Relaxed structures: P21/m Ir4Si5(100) on P-3m1 MgI2(0001)

2 cells of Ir4Si5(100) on 6 of MgI2(0001), with [010] along [1-100]; the film is strained by +1.0% and −0.4% in the plane and +0.0% along its normal. The learned potential PET-MAD placed the film on the substrate, for up to three pairs of terminations. DFT then relaxed up to 6 Å on each side of the interface, with the rest of the substrate held and the rest of the film rigid, and the same atoms of each slab alone.

The interface (36 I, 32 Ir, 18 Mg and 40 Si atoms), relaxed in r2SCAN+rVV10:
126
Lattice="0 7.1972 0 -12.466 0 0 0 0 44.8" pbc="T T F"
I -10.391 1.196 6.977
I -6.236 1.196 6.977
I -2.08 1.196 6.977
I -8.313 4.794 6.977
I -4.158 4.794 6.977
I -0.003 4.794 6.977
Mg -10.393 3.593 8.631
Mg -6.238 3.593 8.631
Mg -2.083 3.593 8.631
Mg -8.316 7.192 8.631
Mg -4.16 7.192 8.631
Mg -0.005 7.192 8.631
I -8.316 2.395 10.291
I -4.16 2.395 10.291
I -0.005 2.395 10.291
I -10.393 5.993 10.291
I -6.238 5.993 10.291
I -2.083 5.993 10.291
I -10.388 1.2 13.812
I -6.233 1.2 13.812
I -2.078 1.2 13.812
I -8.311 4.798 13.812
I -4.155 4.798 13.812
I 0 4.798 13.812
Mg -8.311 0 15.477
Mg -4.155 0 15.477
Mg 0 0 15.477
Mg -10.388 3.599 15.477
Mg -6.233 3.599 15.477
Mg -2.078 3.599 15.477
I -8.311 2.399 17.143
I -4.155 2.399 17.143
I 0 2.399 17.143
I -10.388 5.998 17.143
I -6.233 5.998 17.143
I -2.078 5.998 17.143
I -10.368 1.224 20.596
I -6.235 1.244 20.648
I -2.094 1.197 20.615
I -8.281 4.832 20.612
I -0.015 4.804 20.636
I -4.155 4.839 20.658
Mg -12.448 7.196 22.246
Mg -8.312 0.044 22.304
Mg -4.182 0.058 22.326
Mg -10.318 3.638 22.257
Mg -6.236 3.625 22.344
Mg -2.121 3.597 22.277
I -12.454 2.405 23.853
I -10.378 6.034 23.94
I -8.328 2.439 23.998
I -4.128 2.432 23.991
I -6.246 6.027 23.972
I -2.098 6.065 24.013
Si -0.497 1.301 26.873
Si -12.315 4.854 26.907
Ir -1.659 6.409 27.002
Si -6.048 1.35 27.227
Ir -1.787 3.263 27.275
Si -5.639 4.95 27.461
Ir -11.432 6.883 27.961
Ir -4.551 2.945 28.113
Ir -11.436 2.96 28.052
Ir -4.529 6.995 28.099
Ir -7.377 3.191 28.231
Si -3.223 4.979 28.171
Ir -7.363 6.658 28.218
Si -2.709 1.334 28.461
Si -0.957 6.644 29.179
Si -9.532 3.107 29.439
Si -0.911 3.144 29.359
Si -9.527 6.742 29.387
Si -11.458 4.928 29.548
Si -7.732 1.325 29.551
Si -7.757 4.93 29.645
Si -11.485 1.287 29.72
Si -5.806 3.123 30.19
Si -5.792 6.747 30.179
Ir -4.053 4.948 30.437
Ir -4.06 1.348 30.552
Ir -1.249 1.25 30.587
Ir -1.167 4.955 30.659
Ir -9.563 1.302 31.146
Ir -9.592 4.941 31.121
Ir -6.666 1.33 31.629
Si -2.944 3.166 31.639
Si -2.954 6.709 31.645
Ir -6.636 4.93 31.652
Si -11.804 1.316 32.209
Si -11.797 4.925 32.174
Si -8.196 3.126 32.459
Si -8.196 6.724 32.459
Si -4.562 1.329 32.922
Ir -0.848 3.119 32.909
Si -4.562 4.927 32.922
Ir -0.848 6.718 32.909
Ir -10.414 3.126 33.457
Ir -10.414 6.725 33.457
Ir -6.274 3.129 33.943
Ir -6.274 6.728 33.943
Ir -3.444 3.129 34.066
Ir -3.444 6.727 34.066
Si -1.703 1.325 34.395
Si -1.703 4.924 34.395
Si -12.254 3.12 34.982
Si -8.523 3.127 35.002
Si -12.254 6.718 34.982
Si -8.523 6.726 35.002
Si -10.482 1.325 35.213
Si -10.482 4.924 35.213
Si -6.603 1.329 35.31
Si -6.603 4.928 35.31
Si -4.741 3.125 36.104
Si -4.741 6.724 36.104
Ir -0.187 1.32 36.35
Ir -0.187 4.918 36.35
Ir -3.022 1.328 36.439
Ir -3.022 4.927 36.439
Ir -8.546 1.328 36.567
Ir -8.546 4.926 36.567
Si -1.786 3.127 37.233
Si -1.786 6.725 37.233
Ir -5.696 1.325 37.402
Ir -5.696 4.923 37.402
Si -7.262 3.127 37.851
Si -7.262 6.726 37.851

The strained slab of P21/m Ir4Si5(100) alone (32 Ir and 40 Si atoms), relaxed in r2SCAN+rVV10:
72
Lattice="0 7.1972 0 -12.466 0 0 0 0 25.6" pbc="T T F"
Si -0.523 1.341 7.343
Si -12.395 4.939 7.354
Si -6.028 1.343 7.717
Ir -1.749 3.359 7.68
Ir -1.748 6.519 7.678
Si -5.627 4.941 7.958
Ir -11.441 3.003 8.501
Ir -11.441 6.877 8.5
Ir -4.532 2.912 8.604
Ir -4.532 6.971 8.603
Ir -7.36 3.196 8.73
Si -3.23 4.941 8.7
Ir -7.359 6.686 8.73
Si -2.683 1.341 8.928
Si -0.92 3.182 9.783
Si -0.92 6.694 9.782
Si -9.531 3.125 9.904
Si -9.531 6.756 9.903
Si -11.459 4.939 10.041
Si -7.738 1.342 10.057
Si -7.757 4.941 10.138
Si -11.481 1.341 10.195
Si -5.803 3.124 10.686
Si -5.803 6.76 10.685
Ir -4.068 4.942 10.947
Ir -4.05 1.343 11.038
Ir -1.24 1.339 11.098
Ir -1.174 4.938 11.161
Ir -9.566 1.342 11.64
Ir -9.595 4.941 11.616
Ir -6.664 1.344 12.128
Si -2.951 3.166 12.139
Ir -6.642 4.943 12.149
Si -2.951 6.717 12.139
Si -11.804 1.339 12.698
Si -11.8 4.938 12.67
Si -8.201 3.143 12.956
Si -8.201 6.741 12.956
Si -4.567 1.345 13.419
Ir -0.853 3.136 13.406
Si -4.567 4.944 13.419
Ir -0.853 6.735 13.406
Ir -10.418 3.143 13.954
Ir -10.418 6.741 13.954
Ir -6.279 3.146 14.44
Ir -6.279 6.745 14.44
Ir -3.449 3.146 14.563
Ir -3.449 6.744 14.563
Si -1.708 1.342 14.892
Si -1.708 4.941 14.892
Si -12.259 3.136 15.479
Si -8.528 3.144 15.499
Si -12.259 6.735 15.479
Si -8.528 6.743 15.499
Si -10.487 1.342 15.71
Si -10.487 4.94 15.71
Si -6.608 1.346 15.807
Si -6.608 4.944 15.807
Si -4.746 3.142 16.601
Si -4.746 6.741 16.601
Ir -0.192 1.336 16.847
Ir -0.192 4.935 16.847
Ir -3.027 1.345 16.936
Ir -3.027 4.944 16.936
Ir -8.551 1.345 17.064
Ir -8.551 4.943 17.064
Si -1.791 3.143 17.73
Si -1.791 6.742 17.73
Ir -5.701 1.342 17.899
Ir -5.701 4.94 17.899
Si -7.266 3.144 18.348
Si -7.266 6.742 18.348
